Relaxed structures from a DFT study of the gas-phase ligand exchange Rh(C2H4)2Cp + Al(CH3)3 → Rh(C2H4)2(CH3) + Al(CH3)2Cp

They can include metastable forms and fragments. Learned potentials proposed many of the starting structures.

A free molecule (5 C, 11 H and 1 Rh atoms, singlet), relaxed in ωB97X-D3(BJ):
17
pbc="F F F"
Rh 0.359 -0.352 0.462
C 0.976 1.471 1.379
H 0.144 1.961 1.896
H 1.874 1.313 1.991
C 1.093 1.563 -0.018
H 2.074 1.462 -0.501
H 0.354 2.111 -0.612
C 0.268 -1.183 -1.471
H -0.478 -0.655 -2.074
H 1.275 -1.192 -1.907
C -0.114 -2.17 -0.546
H 0.594 -2.963 -0.272
H -1.172 -2.432 -0.424
C -1.537 0.202 0.49
H -2.13 -0.239 -0.328
H -1.912 -0.194 1.456
H -1.669 1.297 0.48

The reactants' complex (1 Al, 12 C, 22 H and 1 Rh atoms, singlet), relaxed in ωB97X-D3(BJ):
36
pbc="F F F"
Rh 0.417 0.612 0.891
C 0.415 1.784 -0.906
H -0.59 2.132 -1.156
H 0.944 1.296 -1.727
C 1.142 2.446 0.099
H 2.236 2.409 0.079
H 0.726 3.312 0.618
C -1.17 1.723 1.731
H -1.198 2.755 1.37
H -1.142 1.623 2.82
C -1.719 0.695 0.939
H -2.186 0.937 -0.018
H -2.1 -0.215 1.408
C 1.189 -1.492 0.997
H 0.887 -2.316 0.359
C 0.58 -1.114 2.235
H -0.287 -1.596 2.687
C 1.363 -0.066 2.83
H 1.169 0.415 3.788
C 2.393 0.263 1.923
H 3.143 1.041 2.061
C 2.267 -0.593 0.769
H 2.921 -0.596 -0.102
Al -0.668 -0.847 -1.34
C -1.773 0.252 -2.565
H -2.587 0.849 -2.119
H -1.186 0.923 -3.215
H -2.268 -0.474 -3.239
C -1.762 -2.253 -0.464
H -1.834 -3.111 -1.158
H -2.797 -1.903 -0.302
H -1.403 -2.657 0.497
C 0.979 -1.457 -2.269
H 0.658 -1.856 -3.249
H 1.701 -0.652 -2.494
H 1.542 -2.268 -1.776

An intermediate (1 Al, 12 C, 22 H and 1 Rh atoms, singlet), relaxed in ωB97X-D3(BJ):
36
pbc="F F F"
Rh 0.009 1.106 0.182
C -1.899 1.687 -0.596
H -2.626 1.776 0.214
H -2.191 0.992 -1.386
C -0.972 2.697 -0.855
H -0.53 2.805 -1.85
H -0.962 3.606 -0.246
C 0.442 2.491 1.772
H 0.414 3.518 1.4
H 1.393 2.191 2.222
C -0.732 1.813 2.081
H -1.698 2.307 1.954
H -0.739 0.972 2.78
C 1.203 -1.706 0.858
H 0.694 -2.494 1.425
C 1.369 -0.339 1.347
H 1.052 -0.043 2.347
C 2.464 0.22 0.629
H 2.884 1.216 0.779
C 2.956 -0.747 -0.272
H 3.753 -0.589 -1.002
C 2.22 -1.928 -0.108
H 2.355 -2.851 -0.675
Al -0.495 -1.409 -0.451
C -2.123 -1.355 0.669
H -3.01 -1.097 0.065
H -2.304 -2.371 1.067
H -2.096 -0.664 1.526
C 0.294 0.137 -1.733
H 0.942 1.025 -1.852
H -0.487 0.193 -2.508
H 0.983 -0.689 -1.978
C -0.606 -2.881 -1.754
H -0.751 -3.843 -1.23
H -1.484 -2.756 -2.414
H 0.277 -2.993 -2.406
